Relaxed structures from a DFT study of CH3C(C)C(CH2)CH3 adsorbed on Ru(0001)

They can include metastable forms and reference structures, such as a clean host or a free molecule. Learned potentials proposed many of the starting structures, and made any amorphous part.

A slab (C6H8Ru64), relaxed in rev-vdW-DF2 with the first 32 atoms held:
78
Lattice="10.8425 0 0 -5.4212 9.3898 0 0 0 25" pbc="T T F"
Ru 0 1.565 6
Ru 2.711 1.565 6
Ru 5.421 1.565 6
Ru 8.132 1.565 6
Ru -1.355 3.912 6
Ru 1.355 3.912 6
Ru 4.066 3.912 6
Ru 6.777 3.912 6
Ru -2.711 6.26 6
Ru 0 6.26 6
Ru 2.711 6.26 6
Ru 5.421 6.26 6
Ru -4.066 8.607 6
Ru -1.355 8.607 6
Ru 1.355 8.607 6
Ru 4.066 8.607 6
Ru 1.355 0.783 8.138
Ru 4.066 0.783 8.138
Ru 6.777 0.783 8.138
Ru 9.487 0.783 8.138
Ru 0 3.13 8.138
Ru 2.711 3.13 8.138
Ru 5.421 3.13 8.138
Ru 8.132 3.13 8.138
Ru -1.355 5.477 8.138
Ru 1.355 5.477 8.138
Ru 4.066 5.477 8.138
Ru 6.777 5.477 8.138
Ru -2.711 7.825 8.138
Ru 0 7.825 8.138
Ru 2.711 7.825 8.138
Ru 5.421 7.825 8.138
Ru 0.01 1.558 10.249
Ru 1.362 8.595 10.231
Ru 2.707 1.563 10.271
Ru 5.412 1.567 10.254
Ru 8.148 1.559 10.276
Ru -1.349 3.911 10.272
Ru 1.359 3.896 10.282
Ru 4.076 3.907 10.27
Ru 6.776 3.916 10.274
Ru -2.703 6.255 10.267
Ru 0.002 6.267 10.279
Ru 2.702 6.252 10.274
Ru 5.428 6.257 10.275
Ru -4.062 8.61 10.268
Ru -1.336 8.595 10.275
Ru 4.072 8.61 10.266
Ru 1.364 0.764 12.327
Ru 4.022 0.798 12.325
Ru 6.762 0.82 12.317
Ru 0.023 3.132 12.321
Ru 2.73 3.13 12.332
Ru 5.406 3.136 12.326
Ru 1.352 5.428 12.329
Ru -1.342 5.508 12.341
Ru 4.061 5.472 12.336
Ru 6.776 5.494 12.331
Ru -2.68 7.824 12.337
Ru 5.417 7.816 12.328
Ru 8.135 3.145 12.361
Ru -0.047 7.801 12.442
Ru 2.798 7.771 12.377
Ru 9.461 0.819 12.479
C 1.421 8.568 13.597
C 9.042 2.015 14.281
H 8.185 2.772 14.316
C 7.169 0.312 14.413
C 8.645 0.643 14.523
H -0.928 2.409 14.818
H 5.213 0.559 15.296
H 3.901 8.131 15.316
H 10.53 0.047 15.429
C 6.26 0.811 15.513
C 4.036 9.207 15.498
H 6.338 1.904 15.63
H 9.124 0.033 16.531
H 6.535 0.348 16.477

A slab (C6H8Ru64), relaxed in rev-vdW-DF2 with the first 32 atoms held:
78
Lattice="10.8425 0 0 -5.4212 9.3898 0 0 0 25" pbc="T T F"
Ru 0 1.565 6
Ru 2.711 1.565 6
Ru 5.421 1.565 6
Ru 8.132 1.565 6
Ru -1.355 3.912 6
Ru 1.355 3.912 6
Ru 4.066 3.912 6
Ru 6.777 3.912 6
Ru -2.711 6.26 6
Ru 0 6.26 6
Ru 2.711 6.26 6
Ru 5.421 6.26 6
Ru -4.066 8.607 6
Ru -1.355 8.607 6
Ru 1.355 8.607 6
Ru 4.066 8.607 6
Ru 1.355 0.783 8.138
Ru 4.066 0.783 8.138
Ru 6.777 0.783 8.138
Ru 9.487 0.783 8.138
Ru 0 3.13 8.138
Ru 2.711 3.13 8.138
Ru 5.421 3.13 8.138
Ru 8.132 3.13 8.138
Ru -1.355 5.477 8.138
Ru 1.355 5.477 8.138
Ru 4.066 5.477 8.138
Ru 6.777 5.477 8.138
Ru -2.711 7.825 8.138
Ru 0 7.825 8.138
Ru 2.711 7.825 8.138
Ru 5.421 7.825 8.138
Ru 5.433 6.258 10.239
Ru 0.005 1.561 10.265
Ru 2.718 1.559 10.266
Ru 5.431 1.562 10.269
Ru 8.138 1.56 10.264
Ru -1.351 3.91 10.272
Ru 1.359 3.912 10.265
Ru 4.062 3.906 10.266
Ru 6.769 3.913 10.275
Ru -2.708 6.268 10.275
Ru 0.012 6.254 10.269
Ru 2.725 6.26 10.281
Ru -4.066 8.6 10.275
Ru -1.336 8.612 10.271
Ru 1.358 8.608 10.277
Ru 4.086 8.6 10.27
Ru 1.352 0.774 12.337
Ru 4.064 0.778 12.324
Ru 6.798 0.769 12.323
Ru 9.502 0.761 12.337
Ru 0.003 3.128 12.328
Ru 2.673 3.101 12.322
Ru 8.148 3.15 12.323
Ru -1.358 5.48 12.33
Ru 1.341 5.483 12.328
Ru 0.01 7.817 12.33
Ru -2.662 7.86 12.33
Ru 2.677 7.851 12.329
Ru 5.422 3.105 12.4
Ru 4.01 5.442 12.394
Ru 6.868 5.447 12.393
Ru 5.427 7.917 12.418
C 5.501 6.298 13.586
C 5.78 3.462 14.532
C 4.582 5.703 14.526
H 6.74 3.979 14.674
C 4.603 4.268 14.722
H 5.75 2.479 15.015
H 3.747 7.608 15.076
H 2.474 4.043 15.197
H 3.437 2.543 15.299
C 3.746 6.57 15.438
C 3.455 3.629 15.467
H 2.703 6.228 15.499
H 4.166 6.561 16.46
H 3.604 3.796 16.55

A slab (C6H8Ru64), relaxed in rev-vdW-DF2 with the first 32 atoms held:
78
Lattice="10.8425 0 0 -5.4212 9.3898 0 0 0 25" pbc="T T F"
Ru 0 1.565 6
Ru 2.711 1.565 6
Ru 5.421 1.565 6
Ru 8.132 1.565 6
Ru -1.355 3.912 6
Ru 1.355 3.912 6
Ru 4.066 3.912 6
Ru 6.777 3.912 6
Ru -2.711 6.26 6
Ru 0 6.26 6
Ru 2.711 6.26 6
Ru 5.421 6.26 6
Ru -4.066 8.607 6
Ru -1.355 8.607 6
Ru 1.355 8.607 6
Ru 4.066 8.607 6
Ru 1.355 0.783 8.138
Ru 4.066 0.783 8.138
Ru 6.777 0.783 8.138
Ru 9.487 0.783 8.138
Ru 0 3.13 8.138
Ru 2.711 3.13 8.138
Ru 5.421 3.13 8.138
Ru 8.132 3.13 8.138
Ru -1.355 5.477 8.138
Ru 1.355 5.477 8.138
Ru 4.066 5.477 8.138
Ru 6.777 5.477 8.138
Ru -2.711 7.825 8.138
Ru 0 7.825 8.138
Ru 2.711 7.825 8.138
Ru 5.421 7.825 8.138
Ru 2.716 6.246 10.242
Ru 0.001 1.566 10.272
Ru 2.72 1.552 10.276
Ru 5.426 1.561 10.265
Ru 8.137 1.561 10.265
Ru -1.347 3.913 10.267
Ru 1.371 3.91 10.285
Ru 4.068 3.913 10.269
Ru 6.779 3.908 10.264
Ru -2.701 6.258 10.268
Ru 0.019 6.257 10.266
Ru 5.418 6.256 10.268
Ru -4.051 8.606 10.27
Ru -1.346 8.602 10.274
Ru 1.353 8.613 10.274
Ru 4.077 8.605 10.27
Ru 1.355 0.782 12.328
Ru 4.074 0.782 12.327
Ru 6.779 0.822 12.325
Ru 9.493 0.792 12.324
Ru -0.002 3.105 12.332
Ru 2.716 3.072 12.331
Ru 5.415 3.136 12.335
Ru 8.133 3.132 12.321
Ru -1.383 5.457 12.319
Ru 6.753 5.474 12.327
Ru -2.732 7.828 12.321
Ru 5.471 7.844 12.324
Ru 4.159 5.44 12.407
Ru -0.006 7.836 12.422
Ru 2.718 7.908 12.353
Ru 1.28 5.423 12.466
C 2.791 6.235 13.569
C 0.151 6.594 14.24
H 0.592 5.537 14.32
C 2.504 7.31 14.486
H -0.835 6.575 14.726
C 1.088 7.611 14.656
H 4.532 7.542 15.16
H 6.61 0.257 15.402
C 3.517 7.821 15.479
H -0.421 8.895 15.515
C 0.657 8.703 15.595
H 3.476 8.916 15.576
H 3.336 7.381 16.477
H 0.883 8.403 16.635

A slab (C6H8Ru64), relaxed in rev-vdW-DF2 with the first 32 atoms held:
78
Lattice="10.8425 0 0 -5.4212 9.3898 0 0 0 25" pbc="T T F"
Ru 0 1.565 6
Ru 2.711 1.565 6
Ru 5.421 1.565 6
Ru 8.132 1.565 6
Ru -1.355 3.912 6
Ru 1.355 3.912 6
Ru 4.066 3.912 6
Ru 6.777 3.912 6
Ru -2.711 6.26 6
Ru 0 6.26 6
Ru 2.711 6.26 6
Ru 5.421 6.26 6
Ru -4.066 8.607 6
Ru -1.355 8.607 6
Ru 1.355 8.607 6
Ru 4.066 8.607 6
Ru 1.355 0.783 8.138
Ru 4.066 0.783 8.138
Ru 6.777 0.783 8.138
Ru 9.487 0.783 8.138
Ru 0 3.13 8.138
Ru 2.711 3.13 8.138
Ru 5.421 3.13 8.138
Ru 8.132 3.13 8.138
Ru -1.355 5.477 8.138
Ru 1.355 5.477 8.138
Ru 4.066 5.477 8.138
Ru 6.777 5.477 8.138
Ru -2.711 7.825 8.138
Ru 0 7.825 8.138
Ru 2.711 7.825 8.138
Ru 5.421 7.825 8.138
Ru 1.376 3.923 10.25
Ru 6.772 3.928 10.221
Ru 4.078 8.6 10.239
Ru 0.002 1.557 10.276
Ru 2.716 1.567 10.267
Ru 5.428 1.568 10.267
Ru 8.141 1.557 10.28
Ru -1.352 3.916 10.26
Ru 4.074 3.901 10.273
Ru -2.69 6.245 10.278
Ru 0.005 6.256 10.264
Ru 2.72 6.263 10.279
Ru 5.43 6.256 10.284
Ru -4.062 8.605 10.279
Ru -1.342 8.601 10.261
Ru 1.367 8.599 10.272
Ru 6.739 0.75 12.332
Ru 1.398 0.755 12.334
Ru 4.065 0.783 12.33
Ru 2.732 3.129 12.324
Ru 5.439 3.131 12.325
Ru 1.394 5.505 12.32
Ru 4.068 5.465 12.331
Ru 6.768 5.492 12.323
Ru -2.709 7.844 12.324
Ru 0.003 7.836 12.327
Ru 2.728 7.85 12.331
Ru 5.426 7.837 12.329
Ru 9.483 0.793 12.449
Ru 0.038 3.137 12.364
Ru 8.101 3.066 12.378
Ru -1.371 5.482 12.447
C 9.427 2.388 13.711
C -0.504 3.116 14.535
C -1.93 5.23 14.576
C -0.669 4.576 14.683
H 8.006 4.618 14.678
H 1.448 5.104 14.924
H -2.002 6.224 15.028
H 0.495 1.333 15.206
H 0.293 6.419 15.284
C 0.455 5.335 15.351
C 0.429 2.395 15.482
H 1.444 2.818 15.469
H 0.496 5.059 16.421
H 0.047 2.461 16.517
